Relaxed structures: GaAs/Al0.3125Ga0.6875As0.6875P0.3125 on GaAs(001)

Each layer is strained to the substrate's lattice, and an alloy is one quasirandom cell.

A superlattice of the two layers (Al8As42Ga40P6), relaxed in r2SCAN:
96
Lattice="7.9917 0 0 0 7.9917 0 0 0 33.5457" pbc="T T T"
Ga 3.996 4.032 0.706
Ga 3.997 7.956 0.701
Ga 7.991 7.988 0.747
Ga 0 3.998 0.752
As 2.009 4.002 2.138
As 5.982 4.001 2.137
As 2.009 7.986 2.134
As 5.982 7.987 2.135
Ga 2.009 1.997 3.54
Ga 5.983 1.997 3.54
Ga 5.991 5.994 3.549
Ga 2.001 5.995 3.55
As 0 1.998 4.941
As 3.996 1.997 4.961
As 0 5.994 4.954
As 3.996 5.994 4.961
Ga 0 0.002 6.359
Ga 3.996 0 6.368
Ga 0 3.993 6.359
Ga 3.996 3.996 6.367
As 1.996 0.001 7.774
As 5.996 0.001 7.774
As 1.996 3.995 7.775
As 5.996 3.995 7.774
Ga 1.997 1.997 9.186
Ga 5.995 1.997 9.185
Ga 1.997 5.994 9.185
Ga 5.995 5.994 9.185
As 0 1.997 10.595
As 3.996 1.997 10.593
As 0 5.994 10.595
As 3.996 5.994 10.596
Ga 0 0 12.005
Ga 3.996 0.001 12.007
Ga -0.001 3.995 12.002
Ga 3.996 3.993 12.004
As 1.996 0.002 13.417
As 5.996 0.002 13.418
As 1.996 3.992 13.411
As 5.995 3.993 13.413
Ga 1.992 2.002 14.83
Ga 5.999 2.001 14.832
Ga 2 5.988 14.817
Ga 5.992 5.989 14.821
As 3.995 1.997 16.232
As 0.002 5.995 16.232
As 3.994 5.994 16.231
As 0 1.997 16.256
Al 3.99 0.001 17.639
Ga 3.995 3.994 17.638
Ga 0.001 4.008 17.655
Al 0.005 7.98 17.658
As 5.983 7.981 19.04
As 2.008 4.008 19.065
As 5.983 4.004 19.06
As 2.008 7.979 19.064
Ga 5.987 1.988 20.443
Ga 2.004 2 20.456
Al 2.048 5.994 20.497
Ga 5.945 6.003 20.481
As 7.984 1.99 21.846
As 7.983 6.001 21.839
As 4.003 1.993 21.867
P 4.006 6.001 21.856
Ga 4.042 4.05 23.215
Ga 7.944 4 23.228
Ga 4.001 7.941 23.245
Ga 7.987 7.987 23.263
As 1.995 4.011 24.576
P 5.996 4.01 24.578
P 1.996 7.977 24.573
P 5.996 7.979 24.577
Al 2 1.954 25.904
Ga 5.991 1.998 25.869
Al 6.038 5.996 25.911
Ga 1.954 6.038 25.951
As 4.004 1.986 27.293
As 7.983 1.989 27.299
As 4.008 6.006 27.291
P 7.981 6.006 27.293
Ga 0 4.05 28.655
Ga 3.995 3.998 28.681
Al 7.981 7.941 28.676
Al 4.005 7.99 28.707
As 1.995 4.017 30.083
As 5.995 4.015 30.085
As 1.993 7.972 30.085
As 5.997 7.97 30.105
Ga 1.988 2 31.464
Ga 6.004 2.002 31.472
Al 2.046 5.995 31.526
Ga 5.947 5.988 31.537
As 0.002 2.001 32.89
As 3.994 2.001 32.866
As 0.004 5.99 32.89
P 3.994 5.991 32.892
